Relaxed point defects in Zr3N4 (I-43d)

Each is one defect in a periodic cell, named by the atoms that it adds and removes. Nearby atoms may have rearranged, and its site needn't be the most stable one. Unless it was free, the lattice is the bulk crystal's, which may come from another functional.

Sc in place of one Zr atom (N32ScZr23, charge +1), loosely relaxed in r2SCAN:
56
Lattice="-6.7775 -6.7775 0 -6.7775 0 -6.7775 0 -6.7775 -6.7775" pbc="T T T"
N -8.889 -7.991 -12.342
Zr -9.314 -10.167 -11.871
N -11.384 -11.361 -11.379
Zr -6.72 -5.046 -10.962
N -7.228 -9.695 -10.628
N -6.351 -7.201 -10.614
Zr -11.84 -9.321 -10.173
Zr -8.483 -7.598 -10.168
N -9.706 -9.698 -9.724
N -10.624 -7.176 -9.689
N -3.844 -7.249 -9.642
Zr -10.172 -11.847 -9.356
N -8.014 -12.314 -8.927
N -8.056 -5.53 -8.898
N -5.551 -4.641 -8.93
Zr -7.64 -10.155 -8.478
Zr -5.932 -6.793 -8.49
Zr -7.625 -3.392 -8.479
N -12.336 -8.934 -8.042
N -5.556 -8.919 -8.005
N -8.056 -8.007 -7.996
Zr -3.386 -8.495 -7.622
Zr -10.223 -8.501 -7.54
N -9.716 -3.906 -7.25
N -9.723 -10.597 -7.245
N -3.813 -6.3 -7.212
N -11.196 -6.391 -7.066
Zr -5.084 -11.017 -6.779
Zr -1.765 -5.961 -6.802
Zr -5.081 -4.259 -6.78
Zr -8.411 -5.974 -6.74
N -12.622 -6.363 -6.458
N -7.231 -10.674 -6.336
N -6.352 -6.296 -6.346
N -7.219 -3.818 -6.326
Zr -6.726 -1.735 -5.974
Zr -6.771 -8.511 -5.945
N -4.604 -8.91 -5.56
N -8.923 -7.998 -5.57
N -4.612 -2.173 -5.531
Zr -4.249 -6.789 -5.079
Zr -2.525 -3.394 -5.088
Sc -11.011 -6.796 -4.949
N -8.899 -5.519 -4.633
N -2.106 -5.528 -4.649
N -4.605 -4.646 -4.649
Zr -6.779 -5.036 -4.235
N -7.226 -9.71 -3.852
N -6.333 -7.255 -3.917
Zr -8.506 -7.62 -3.419
Zr -5.09 -2.516 -3.397
N -2.92 -2.921 -2.959
Zr -3.407 -5.03 -2.62
N -5.539 -4.601 -2.198
Zr -5.961 -6.787 -1.837
N -1.235 -1.218 -1.236

Sc in place of one Zr atom (N64ScZr47, charge -1), loosely relaxed in r2SCAN:
112
Lattice="6.7775 6.7775 -6.7775 6.7775 6.7775 6.7775 6.7775 -6.7775 -6.7775" pbc="T T T"
N 11.421 1.255 -11.42
Zr 13.578 1.678 -11.022
Zr 11.855 -0.857 -10.165
Zr 10.164 1.692 -9.32
N 12.297 1.249 -8.91
N 14.804 2.131 -8.917
Zr 12.703 3.385 -8.477
N 14.806 4.64 -8.034
N 12.298 5.521 -8.032
Zr 10.161 -1.699 -7.619
Zr 10.154 5.097 -7.599
Zr 16.942 5.085 -7.626
N 9.724 0.439 -7.219
N 10.609 2.94 -7.221
Zr 8.484 -4.268 -6.766
Zr 11.858 0.85 -6.777
Zr 8.472 2.539 -6.777
Zr 15.253 2.532 -6.784
N 7.195 -6.327 -6.35
N 7.217 0.444 -6.337
N 13.996 0.443 -6.336
N 13.117 2.945 -6.343
N 6.339 2.954 -6.334
Zr 6.778 -1.696 -5.936
Zr 6.8 5.1 -5.924
Zr 13.561 5.081 -5.938
N 8.913 -2.13 -5.528
N 11.419 -1.252 -5.523
N 8.929 4.624 -5.532
N 15.698 4.641 -5.524
N 11.443 5.511 -5.534
N 18.199 5.523 -5.526
Zr 9.321 0 -5.084
Zr 11.013 3.39 -5.09
Sc 9.322 6.778 -5.084
Zr 16.098 6.778 -5.084
N 8.928 -4.624 -4.636
N 4.643 1.254 -4.642
N 11.418 1.252 -4.644
N 8.912 2.13 -4.64
N 11.443 8.044 -4.635
Zr 6.777 1.697 -4.232
Zr 13.556 1.697 -4.238
Zr 13.56 8.475 -4.23
N 6.338 -2.953 -3.834
N 7.216 -0.443 -3.83
N 6.34 3.831 -3.826
N 13.118 3.827 -3.834
N 7.194 6.328 -3.818
N 13.993 6.334 -3.83
Zr 8.471 -2.538 -3.391
Zr 5.082 -0.854 -3.389
Zr 11.857 -0.85 -3.39
Zr 15.25 4.239 -3.39
Zr 8.484 4.268 -3.403
Zr 11.835 5.936 -3.408
N 10.611 3.835 -2.954
N 3.831 -2.949 -2.949
N 10.609 -2.94 -2.947
N 9.723 -0.439 -2.949
N 3.83 3.83 -2.946
N 9.709 6.33 -2.932
N 16.495 6.338 -2.948
Zr 10.154 8.458 -2.569
Zr 3.387 1.691 -2.542
Zr 10.161 1.699 -2.549
N 5.521 1.249 -2.13
N 12.299 1.258 -2.14
N 8.028 2.135 -2.133
N 14.805 2.137 -2.141
N 12.299 8.035 -2.136
N 14.806 8.916 -2.134
Zr 7.612 0.003 -1.688
Zr 5.938 3.384 -1.692
Zr 12.715 3.394 -1.7
Zr 7.615 6.772 -1.696
Zr 14.39 6.775 -1.701
Zr 12.703 10.171 -1.691
N 12.298 -1.248 -1.257
N 14.805 4.643 -1.258
N 5.521 5.519 -1.25
N 12.299 5.529 -1.26
N 14.803 11.425 -1.252
N 8.028 4.641 -1.25
Zr 10.165 5.086 -0.848
N 2.932 0.448 -0.458
N 9.718 0.44 -0.442
N 3.834 2.943 -0.436
N 10.608 2.948 -0.445
N 9.727 7.222 -0.435
N 10.609 9.726 -0.441
Zr 5.058 0.842 0.018
Zr 11.855 0.858 -0.002
Zr 8.474 2.539 -0.001
Zr 11.86 7.632 -0.001
N 7.216 0.445 0.44
N 13.118 2.948 0.435
N 6.341 2.952 0.443
Zr 6.78 5.083 0.848
N 8.915 4.642 1.255
N 11.421 5.524 1.252
Zr 4.234 3.387 1.7
Zr 11.015 3.384 1.696
Zr 9.319 6.778 1.694
Zr 11.015 10.172 1.691
N 8.919 2.138 2.133
N 8.914 8.913 2.132
N 7.218 6.336 2.946
N 6.339 3.834 2.953
Zr 8.476 4.246 3.394
N 9.726 6.333 3.823
Zr 7.615 6.784 5.085

One interstitial H atom (HN32Zr24, charge +1), loosely relaxed in r2SCAN:
57
Lattice="-6.7775 -6.7775 0 -6.7775 0 -6.7775 0 -6.7775 -6.7775" pbc="T T T"
N -13.131 -13.093 -13.127
N -8.92 -8.016 -12.326
Zr -9.293 -10.156 -11.85
N -11.414 -11.422 -11.425
Zr -6.781 -5.075 -10.942
N -7.227 -9.72 -10.631
N -6.328 -7.231 -10.613
Zr -11.862 -9.321 -10.166
Zr -8.468 -7.636 -10.174
N -9.71 -9.724 -9.729
N -10.621 -7.235 -9.728
N -3.829 -7.234 -9.731
Zr -10.171 -11.862 -9.356
N -8.029 -12.318 -8.92
N -8.013 -5.533 -8.926
N -5.532 -4.64 -8.934
Zr -7.622 -10.195 -8.484
Zr -5.924 -6.795 -8.478
Zr -7.637 -3.381 -8.475
N -12.315 -8.915 -8.024
N -5.518 -8.934 -8.03
N -8.013 -8.048 -8.03
Zr -3.382 -8.467 -7.65
Zr -10.165 -8.47 -7.614
N -3.871 -6.349 -7.251
N -9.681 -3.816 -7.251
N -9.723 -10.63 -7.224
N -10.6 -6.324 -7.23
Zr -4.965 -10.949 -6.809
Zr -1.826 -5.982 -6.792
Zr -8.468 -5.934 -6.786
Zr -5.088 -4.246 -6.797
H -6.7 -12.026 -6.397
N -7.186 -10.669 -6.341
N -6.332 -6.345 -6.329
N -7.222 -3.836 -6.329
Zr -6.782 -8.494 -5.958
Zr -6.776 -1.716 -5.955
N -4.626 -8.934 -5.544
N -8.909 -8.042 -5.545
N -4.638 -2.126 -5.545
Zr -11.004 -6.771 -5.085
Zr -4.273 -6.802 -5.073
Zr -2.55 -3.405 -5.083
N -4.636 -4.638 -4.651
N -8.919 -5.537 -4.646
N -2.143 -5.539 -4.634
Zr -6.779 -5.079 -4.253
N -6.322 -7.232 -3.852
N -7.224 -9.718 -3.84
Zr -8.475 -7.638 -3.415
Zr -5.084 -2.542 -3.405
N -2.941 -2.945 -2.956
Zr -3.381 -5.1 -2.575
N -5.519 -4.64 -2.145
Zr -5.936 -6.772 -1.742
N -1.249 -1.245 -1.257

One interstitial H atom (HN32Zr24, charge -1), loosely relaxed in r2SCAN:
57
Lattice="-6.7775 -6.7775 0 -6.7775 0 -6.7775 0 -6.7775 -6.7775" pbc="T T T"
N -13.114 -13.099 -13.131
N -8.912 -8.03 -12.308
Zr -9.286 -10.188 -11.865
N -11.414 -11.42 -11.407
Zr -6.792 -5.09 -11.002
N -7.21 -9.723 -10.621
N -6.317 -7.218 -10.612
Zr -11.853 -9.341 -10.156
Zr -8.461 -7.686 -10.162
N -9.678 -9.788 -9.736
N -3.847 -7.22 -9.716
N -10.516 -7.403 -9.649
Zr -10.159 -11.879 -9.335
N -8.01 -12.333 -8.918
N -8.037 -5.536 -8.915
N -5.538 -4.644 -8.943
Zr -7.627 -10.18 -8.468
Zr -5.92 -6.762 -8.46
Zr -7.654 -3.403 -8.479
N -12.32 -8.917 -8.037
N -5.511 -8.887 -8.009
N -8.008 -8.038 -7.999
Zr -10.165 -8.453 -7.612
Zr -3.393 -8.456 -7.584
N -9.7 -10.617 -7.235
N -10.615 -6.3 -7.246
N -3.843 -6.335 -7.206
N -9.715 -3.838 -7.223
Zr -5.082 -11 -6.776
Zr -8.465 -5.927 -6.771
Zr -1.711 -5.921 -6.764
Zr -5.077 -4.208 -6.792
N -7.23 -10.615 -6.31
N -6.314 -6.315 -6.297
N -7.223 -3.834 -6.332
Zr -6.779 -1.684 -5.968
Zr -6.782 -8.478 -5.92
N -4.645 -2.067 -5.581
N -4.625 -8.908 -5.517
N -8.93 -8.021 -5.532
Zr -11.024 -6.77 -5.086
Zr -2.557 -3.39 -5.083
Zr -4.254 -6.755 -5.011
N -4.588 -4.424 -4.739
N -2.188 -5.554 -4.614
N -8.886 -5.521 -4.638
Zr -6.713 -5.089 -4.226
N -6.415 -7.34 -3.865
N -7.245 -9.76 -3.825
H -4.966 -5.924 -3.467
Zr -8.484 -7.654 -3.391
Zr -5.08 -2.517 -3.388
N -2.95 -2.947 -2.926
Zr -3.437 -5.134 -2.558
N -5.595 -4.548 -2.078
Zr -5.948 -6.77 -1.728
N -1.239 -1.245 -1.239

One interstitial B atom (BN32Zr24, charge +3), loosely relaxed in r2SCAN:
57
Lattice="-6.7775 -6.7775 0 -6.7775 0 -6.7775 0 -6.7775 -6.7775" pbc="T T T"
N -13.334 -13.229 -13.027
N -8.685 -7.941 -12.181
Zr -9.259 -10.138 -11.873
B -7.619 -6.777 -11.861
N -11.389 -11.382 -11.433
Zr -6.667 -4.849 -10.929
N -6.559 -7.1 -10.695
N -7.163 -9.77 -10.617
Zr -11.827 -9.191 -10.136
Zr -8.589 -7.713 -9.938
N -3.909 -7.242 -9.768
N -9.709 -9.694 -9.725
N -10.638 -7.213 -9.687
Zr -10.215 -11.821 -9.443
N -7.999 -12.274 -8.996
N -8.088 -5.528 -8.872
N -5.536 -4.635 -8.948
Zr -7.567 -10.163 -8.473
Zr -5.99 -6.786 -8.513
Zr -7.704 -3.386 -8.473
N -5.532 -8.899 -8.077
N -12.313 -8.915 -7.999
N -7.999 -8.053 -7.949
Zr -3.434 -8.45 -7.683
Zr -10.214 -8.507 -7.504
N -3.859 -6.337 -7.26
N -9.709 -10.634 -7.223
N -10.688 -6.308 -7.179
N -9.717 -3.782 -7.214
Zr -1.81 -5.84 -7.006
Zr -5.049 -10.948 -6.769
Zr -8.492 -5.924 -6.76
Zr -5.051 -4.361 -6.812
N -6.31 -6.33 -6.354
N -7.241 -3.914 -6.368
N -7.163 -10.561 -6.33
Zr -6.666 -1.925 -6.022
Zr -6.767 -8.443 -5.94
N -4.561 -8.865 -5.553
N -8.939 -8.045 -5.53
N -4.611 -2.167 -5.515
Zr -11.042 -6.774 -5.085
Zr -4.212 -6.775 -5.086
Zr -2.483 -3.412 -5.075
N -1.911 -5.61 -4.764
N -8.939 -5.505 -4.639
N -4.561 -4.686 -4.618
Zr -6.767 -5.109 -4.23
N -7.241 -9.637 -3.801
N -6.309 -7.222 -3.816
Zr -8.49 -7.626 -3.409
Zr -5.05 -2.603 -3.402
N -2.938 -2.99 -2.957
Zr -3.435 -5.099 -2.488
N -5.532 -4.65 -2.093
Zr -5.988 -6.763 -1.661
N -1.309 -1.245 -1.296

One interstitial B atom (BN32Zr24, charge +1), loosely relaxed in r2SCAN:
57
Lattice="-6.7775 -6.7775 0 -6.7775 0 -6.7775 0 -6.7775 -6.7775" pbc="T T T"
N -6.582 -6.443 -13.025
N -8.694 -7.927 -12.183
Zr -9.24 -10.131 -11.873
B -7.658 -6.771 -11.851
N -11.405 -11.383 -11.435
Zr -6.663 -4.855 -10.911
N -6.61 -7.095 -10.699
N -7.173 -9.771 -10.62
Zr -11.834 -9.156 -10.14
Zr -8.585 -7.758 -9.925
N -3.925 -7.217 -9.781
N -9.72 -9.696 -9.714
N -10.631 -7.188 -9.722
Zr -10.204 -11.802 -9.455
N -8.02 -12.265 -9.019
N -8.09 -5.538 -8.859
N -5.537 -4.633 -8.928
Zr -7.547 -10.164 -8.469
Zr -5.975 -6.796 -8.538
Zr -7.687 -3.386 -8.472
N -5.521 -8.901 -8.095
N -12.318 -8.891 -8.027
N -8.032 -8.068 -7.915
Zr -3.426 -8.459 -7.668
Zr -10.207 -8.534 -7.473
N -3.85 -6.353 -7.258
N -9.728 -10.646 -7.214
N -10.688 -6.329 -7.179
N -9.72 -3.784 -7.221
Zr -1.8 -5.813 -7.015
Zr -5.029 -10.944 -6.765
Zr -8.49 -5.936 -6.757
Zr -5.064 -4.41 -6.797
N -6.303 -6.354 -6.356
N -7.226 -3.921 -6.363
N -7.162 -10.549 -6.348
Zr -6.67 -1.915 -6.028
Zr -6.761 -8.431 -5.94
N -4.564 -8.87 -5.557
N -8.933 -8.046 -5.514
N -4.628 -2.165 -5.507
Zr -11.068 -6.775 -5.082
Zr -4.158 -6.778 -5.091
Zr -2.456 -3.415 -5.078
N -1.912 -5.583 -4.775
N -8.932 -5.499 -4.66
N -4.577 -4.686 -4.611
Zr -6.762 -5.122 -4.22
N -7.227 -9.627 -3.819
N -6.326 -7.206 -3.802
Zr -8.492 -7.626 -3.405
Zr -5.03 -2.633 -3.399
N -2.932 -2.99 -2.948
Zr -3.415 -5.102 -2.506
N -5.516 -4.642 -2.095
Zr -5.973 -6.755 -1.643
N -1.321 -1.238 -1.304

One interstitial B atom (BN32Zr24, charge +2, atomic moments summing to 0.7 μB), loosely relaxed in r2SCAN:
57
Lattice="-6.7775 -6.7775 0 -6.7775 0 -6.7775 0 -6.7775 -6.7775" pbc="T T T"
N -6.576 -6.448 -13.025
N -8.688 -7.944 -12.181
Zr -9.249 -10.134 -11.873
B -7.636 -6.776 -11.861
N -11.396 -11.382 -11.435
Zr -6.668 -4.853 -10.923
N -6.578 -7.101 -10.698
N -7.166 -9.772 -10.612
Zr -11.834 -9.171 -10.141
Zr -8.586 -7.732 -9.937
N -3.913 -7.231 -9.77
N -9.718 -9.693 -9.722
N -10.636 -7.203 -9.696
Zr -10.206 -11.812 -9.454
N -8.013 -12.271 -9.012
N -8.09 -5.534 -8.868
N -5.535 -4.64 -8.937
Zr -7.558 -10.165 -8.473
Zr -5.982 -6.791 -8.522
Zr -7.696 -3.388 -8.474
N -5.525 -8.903 -8.082
N -12.314 -8.911 -8.011
N -8.014 -8.059 -7.936
Zr -3.428 -8.451 -7.672
Zr -10.208 -8.516 -7.492
N -3.856 -6.347 -7.25
N -9.718 -10.635 -7.225
N -10.69 -6.319 -7.176
N -9.716 -3.783 -7.219
Zr -1.806 -5.819 -7.01
Zr -5.039 -10.943 -6.77
Zr -8.489 -5.925 -6.762
Zr -5.057 -4.38 -6.806
N -6.311 -6.34 -6.356
N -7.234 -3.917 -6.363
N -7.165 -10.556 -6.335
Zr -6.666 -1.92 -6.026
Zr -6.764 -8.437 -5.944
N -4.567 -8.868 -5.555
N -8.935 -8.045 -5.521
N -4.619 -2.169 -5.513
Zr -11.052 -6.776 -5.085
Zr -4.189 -6.776 -5.085
Zr -2.472 -3.415 -5.073
N -1.913 -5.605 -4.766
N -8.936 -5.505 -4.65
N -4.567 -4.683 -4.614
Zr -6.764 -5.112 -4.226
N -7.234 -9.633 -3.807
N -6.312 -7.21 -3.814
Zr -8.49 -7.625 -3.409
Zr -5.04 -2.608 -3.401
N -2.939 -2.989 -2.95
Zr -3.426 -5.099 -2.499
N -5.523 -4.648 -2.089
Zr -5.981 -6.759 -1.648
N -1.313 -1.241 -1.302

One interstitial S atom (N32SZr24, charge -2), relaxed in r2SCAN:
57
Lattice="-6.7775 -6.7775 0 -6.7775 0 -6.7775 0 -6.7775 -6.7775" pbc="T T T"
N -12.79 -12.983 -13.227
Zr -9.347 -10.137 -11.878
S -7.629 -6.802 -11.852
N -11.329 -11.378 -11.361
Zr -6.636 -4.967 -10.869
N -7.251 -9.711 -10.621
N -5.997 -7.322 -10.498
Zr -11.872 -9.261 -10.137
Zr -8.63 -7.741 -10.014
N -9.714 -9.694 -9.692
N -10.714 -7.255 -9.692
N -3.709 -7.194 -9.676
Zr -10.153 -11.843 -9.368
N -7.998 -12.277 -8.972
N -8.004 -5.54 -8.935
N -5.534 -4.622 -8.928
Zr -7.601 -10.168 -8.47
Zr -5.882 -6.802 -8.48
Zr -7.694 -3.392 -8.481
N -12.305 -8.926 -8.024
N -5.522 -8.948 -8.014
N -8.001 -8.054 -7.969
Zr -10.161 -8.487 -7.563
Zr -3.398 -8.469 -7.618
N -9.711 -10.639 -7.254
N -10.493 -6.355 -7.268
N -3.935 -6.291 -7.259
N -9.721 -3.829 -7.248
Zr -1.839 -5.824 -6.908
Zr -5.095 -11.005 -6.776
Zr -8.449 -5.924 -6.782
Zr -5.09 -4.298 -6.811
N -7.251 -3.87 -6.361
N -7.248 -10.61 -6.327
N -6.336 -6.333 -6.308
Zr -6.632 -1.826 -6.097
Zr -6.808 -8.486 -5.935
N -2.464 -8.101 -5.641
N -4.551 -2.168 -5.589
N -4.738 -8.959 -5.5
N -8.919 -7.998 -5.524
Zr -10.942 -6.771 -5.081
Zr -4.317 -6.777 -5.086
Zr -2.564 -3.412 -5.07
N -4.739 -4.591 -4.669
N -8.917 -5.544 -4.645
N -2.455 -5.434 -4.54
Zr -6.807 -5.063 -4.232
N -6.338 -7.215 -3.863
N -7.252 -9.682 -3.813
Zr -8.446 -7.626 -3.386
Zr -5.102 -2.54 -3.398
N -2.945 -2.943 -2.926
Zr -3.402 -5.079 -2.561
N -5.524 -4.599 -2.159
Zr -5.886 -6.743 -1.686
N -1.217 -1.238 -1.236

One interstitial S atom (N32SZr24), loosely relaxed in r2SCAN:
57
Lattice="-6.7775 -6.7775 0 -6.7775 0 -6.7775 0 -6.7775 -6.7775" pbc="T T T"
N -13.117 -13.112 -13.143
N -8.94 -8.066 -12.398
Zr -9.343 -10.227 -11.914
N -11.341 -11.396 -11.478
Zr -6.648 -5.036 -11.29
N -6.248 -7.302 -10.705
N -7.232 -9.741 -10.636
Zr -8.508 -7.893 -10.317
Zr -11.822 -9.299 -10.184
N -10.609 -7.28 -9.768
N -9.703 -9.744 -9.746
N -3.815 -7.22 -9.732
Zr -10.166 -11.844 -9.332
S -7.626 -5.938 -9.337
N -8.021 -12.315 -8.938
N -5.451 -4.568 -8.922
Zr -7.56 -3.235 -8.556
Zr -7.644 -10.167 -8.466
Zr -5.662 -6.905 -8.451
N -8.535 -5.033 -8.441
N -5.49 -8.99 -8.024
N -12.322 -8.901 -8.034
N -8.054 -8.118 -7.988
Zr -10.154 -8.456 -7.628
Zr -3.325 -8.504 -7.623
N -3.817 -6.337 -7.258
N -9.717 -10.622 -7.248
N -10.63 -6.347 -7.228
N -9.843 -3.714 -7.121
Zr -5.052 -10.995 -6.865
Zr -1.721 -5.915 -6.79
Zr -5.097 -4.228 -6.82
Zr -8.421 -5.984 -6.632
N -7.224 -10.636 -6.371
N -6.285 -6.368 -6.361
N -7.215 -3.828 -6.333
Zr -6.756 -1.721 -5.958
Zr -6.779 -8.518 -5.937
N -4.619 -2.162 -5.571
N -4.671 -8.887 -5.515
N -8.927 -8.017 -5.536
Zr -11.023 -6.8 -5.12
Zr -4.262 -6.787 -5.145
Zr -2.557 -3.408 -5.089
N -2.211 -5.51 -4.726
N -4.658 -4.635 -4.656
N -8.907 -5.555 -4.616
Zr -6.745 -5.066 -4.209
N -7.191 -9.725 -3.907
N -6.336 -7.219 -3.851
Zr -8.489 -7.581 -3.455
Zr -5.071 -2.541 -3.428
N -2.964 -2.929 -2.986
Zr -3.555 -5.154 -2.633
N -5.562 -4.649 -2.189
Zr -5.981 -6.81 -1.699
N -1.221 -1.223 -1.29

One interstitial Cu atom (CuN32Zr24, charge +1), loosely relaxed in r2SCAN:
57
Lattice="-6.7775 -6.7775 0 -6.7775 0 -6.7775 0 -6.7775 -6.7775" pbc="T T T"
N -13.055 -13.113 -13.179
N -8.967 -8.081 -12.297
Zr -9.326 -10.163 -11.884
Cu -7.617 -6.777 -11.861
N -11.385 -11.381 -11.396
Zr -6.676 -4.884 -10.855
N -7.208 -9.733 -10.62
N -6.276 -7.213 -10.545
Zr -11.833 -9.21 -10.143
Zr -8.58 -7.782 -9.981
N -9.714 -9.702 -9.704
N -10.641 -7.243 -9.684
N -3.828 -7.225 -9.731
Zr -10.205 -11.833 -9.42
N -8.004 -12.272 -8.981
N -8.044 -5.53 -8.905
N -5.535 -4.619 -8.935
Zr -7.574 -10.165 -8.472
Zr -5.927 -6.797 -8.48
Zr -7.699 -3.388 -8.473
N -12.311 -8.929 -8.014
N -5.527 -8.923 -8.03
N -8.003 -8.057 -7.966
Zr -3.393 -8.463 -7.612
Zr -10.205 -8.493 -7.525
N -3.864 -6.307 -7.263
N -9.715 -10.625 -7.241
N -10.607 -6.326 -7.216
N -9.722 -3.829 -7.229
Zr -1.802 -5.767 -6.965
Zr -5.088 -11.017 -6.783
Zr -8.478 -5.931 -6.766
Zr -5.058 -4.34 -6.805
N -7.239 -3.897 -6.366
N -7.209 -10.596 -6.324
N -6.313 -6.327 -6.326
Zr -6.68 -1.892 -6.097
Zr -6.78 -8.464 -5.937
N -4.608 -2.169 -5.552
N -4.635 -8.906 -5.538
N -8.93 -8.02 -5.535
Zr -11.046 -6.776 -5.085
Zr -4.218 -6.775 -5.085
Zr -2.547 -3.387 -5.061
N -2.192 -5.471 -4.652
N -8.93 -5.531 -4.634
N -4.635 -4.644 -4.633
Zr -6.78 -5.088 -4.231
N -7.237 -9.655 -3.802
N -6.313 -7.225 -3.844
Zr -8.477 -7.621 -3.404
Zr -5.088 -2.534 -3.389
N -2.943 -2.944 -2.94
Zr -3.395 -5.086 -2.56
N -5.527 -4.626 -2.14
Zr -5.928 -6.75 -1.691
N -1.263 -1.244 -1.264

One interstitial Cu atom (CuN32Zr24, charge +3), loosely relaxed in r2SCAN:
57
Lattice="-6.7775 -6.7775 0 -6.7775 0 -6.7775 0 -6.7775 -6.7775" pbc="T T T"
N -13.068 -13.066 -13.109
N -8.935 -8.048 -12.321
Zr -9.325 -10.268 -11.968
N -11.257 -11.367 -11.512
Zr -13.219 -11.612 -11.312
N -7.207 -9.78 -10.58
N -6.447 -7.19 -10.62
Zr -8.573 -8.141 -10.163
Cu -8.021 -5.951 -10.228
Zr -11.808 -9.233 -10.124
N -9.731 -9.826 -9.74
N -10.583 -7.305 -9.705
N -3.883 -7.246 -9.743
Zr -10.172 -11.894 -9.3
N -5.541 -4.629 -8.969
N -8.02 -12.335 -8.912
N -8.16 -5.357 -8.59
Zr -5.969 -6.782 -8.514
Zr -7.596 -3.348 -8.473
Zr -7.598 -10.253 -8.398
N -12.304 -8.92 -7.996
N -5.522 -8.922 -8.036
N -8.003 -8.066 -8.022
Zr -10.168 -8.461 -7.581
Zr -3.386 -8.411 -7.636
N -9.7 -10.607 -7.221
N -10.618 -6.317 -7.238
N -3.845 -6.303 -7.241
N -9.74 -3.781 -7.248
Zr -4.999 -10.951 -6.917
Zr -1.708 -5.924 -6.774
Zr -5.103 -4.249 -6.806
Zr -8.45 -6.02 -6.69
N -7.177 -10.619 -6.331
N -6.308 -6.329 -6.326
N -7.221 -3.814 -6.298
Zr -6.74 -8.478 -5.93
Zr -6.78 -1.681 -5.928
N -4.624 -8.897 -5.558
N -8.925 -8 -5.551
N -4.634 -2.12 -5.517
Zr -10.979 -6.816 -5.104
Zr -4.227 -6.785 -5.093
Zr -2.579 -3.337 -5.07
N -2.364 -5.442 -4.772
N -8.901 -5.567 -4.584
N -4.632 -4.622 -4.634
Zr -6.754 -5.091 -4.233
N -7.186 -9.678 -3.871
N -6.299 -7.226 -3.827
Zr -8.447 -7.607 -3.401
Zr -5.077 -2.558 -3.374
N -2.926 -2.942 -2.949
Zr -3.454 -5.098 -2.49
N -5.556 -4.639 -2.156
Zr -5.952 -6.794 -1.661
N -1.222 -1.222 -1.236

One interstitial Cu atom (CuN32Zr24, charge -1), loosely relaxed in r2SCAN:
57
Lattice="-6.7775 -6.7775 0 -6.7775 0 -6.7775 0 -6.7775 -6.7775" pbc="T T T"
N -13.074 -13.1 -13.154
N -8.926 -8.038 -12.323
Zr -9.346 -10.261 -11.932
N -11.283 -11.397 -11.368
Zr -6.551 -4.948 -11.37
N -6.358 -7.246 -10.661
N -7.207 -9.754 -10.625
Zr -11.817 -9.295 -10.166
Zr -8.447 -8.027 -10.17
Cu -8.456 -5.631 -10.191
N -9.704 -9.761 -9.738
N -10.568 -7.247 -9.666
N -3.834 -7.246 -9.741
Zr -10.175 -11.87 -9.331
N -8 -12.337 -8.966
N -5.516 -4.61 -8.942
Zr -5.976 -6.736 -8.502
N -7.993 -5.452 -8.53
Zr -7.562 -3.391 -8.491
Zr -7.55 -10.256 -8.406
N -5.514 -8.883 -8.051
N -12.305 -8.921 -8.017
N -7.998 -8.059 -8.026
Zr -10.137 -8.462 -7.642
Zr -3.415 -8.467 -7.611
N -9.755 -10.579 -7.266
N -3.873 -6.321 -7.279
N -10.618 -6.32 -7.18
N -9.722 -3.762 -7.2
Zr -1.699 -6.008 -6.898
Zr -5.063 -11.075 -6.776
Zr -5.072 -4.24 -6.796
Zr -8.429 -6.039 -6.65
N -7.212 -10.575 -6.393
N -6.296 -6.358 -6.297
N -7.198 -3.817 -6.297
Zr -6.721 -8.492 -5.92
Zr -6.776 -1.697 -5.935
N -4.607 -8.892 -5.521
N -8.904 -8.031 -5.542
N -4.62 -2.14 -5.538
Zr -10.986 -6.843 -5.066
Zr -4.149 -6.736 -5.058
Zr -2.612 -3.378 -5.075
N -2.199 -5.444 -5.049
N -8.896 -5.576 -4.592
N -4.643 -4.625 -4.646
Zr -6.742 -5.087 -4.225
N -7.183 -9.713 -3.884
N -6.305 -7.248 -3.818
Zr -8.457 -7.634 -3.4
Zr -5.101 -2.509 -3.373
N -2.938 -2.955 -2.926
Zr -3.581 -4.98 -2.199
N -5.617 -4.594 -2.198
Zr -5.931 -6.841 -1.712
N -1.229 -1.248 -1.253

One interstitial Cu atom (CuN32Zr24, atomic moments summing to 0.8 μB), loosely relaxed in r2SCAN:
57
Lattice="-6.7775 -6.7775 0 -6.7775 0 -6.7775 0 -6.7775 -6.7775" pbc="T T T"
N -13.075 -13.097 -13.143
N -8.922 -8.055 -12.319
Zr -9.332 -10.252 -11.937
N -11.29 -11.39 -11.411
Zr -6.543 -4.971 -11.334
N -7.202 -9.758 -10.604
N -6.37 -7.231 -10.647
Zr -11.82 -9.288 -10.166
Zr -8.456 -8.029 -10.177
Cu -8.445 -5.663 -10.19
N -3.833 -7.249 -9.75
N -9.709 -9.765 -9.747
N -10.557 -7.243 -9.679
Zr -10.172 -11.872 -9.338
N -7.996 -12.331 -8.971
N -5.513 -4.619 -8.951
Zr -5.981 -6.742 -8.494
N -7.982 -5.452 -8.536
Zr -7.569 -3.39 -8.49
Zr -7.573 -10.249 -8.402
N -12.303 -8.925 -8.016
N -5.516 -8.891 -8.04
N -8.002 -8.067 -8.028
Zr -10.144 -8.464 -7.634
Zr -3.413 -8.456 -7.622
N -9.737 -10.582 -7.263
N -3.862 -6.327 -7.276
N -10.617 -6.313 -7.199
N -9.745 -3.783 -7.21
Zr -1.696 -5.997 -6.897
Zr -5.066 -11.007 -6.776
Zr -5.073 -4.24 -6.793
Zr -8.436 -6.025 -6.657
N -7.186 -10.581 -6.372
N -6.297 -6.347 -6.296
N -7.202 -3.812 -6.299
Zr -6.731 -8.476 -5.92
Zr -6.778 -1.692 -5.94
N -4.615 -8.896 -5.525
N -8.911 -8.023 -5.545
N -4.622 -2.141 -5.533
Zr -10.983 -6.838 -5.082
Zr -4.165 -6.739 -5.071
Zr -2.601 -3.376 -5.075
N -2.201 -5.446 -5.041
N -8.902 -5.564 -4.593
N -4.642 -4.626 -4.632
Zr -6.744 -5.088 -4.22
N -7.184 -9.724 -3.878
N -6.3 -7.245 -3.816
Zr -8.456 -7.63 -3.401
Zr -5.096 -2.511 -3.375
N -2.944 -2.971 -2.926
Zr -3.577 -5.012 -2.245
N -5.601 -4.602 -2.147
Zr -5.935 -6.839 -1.695
N -1.228 -1.245 -1.257
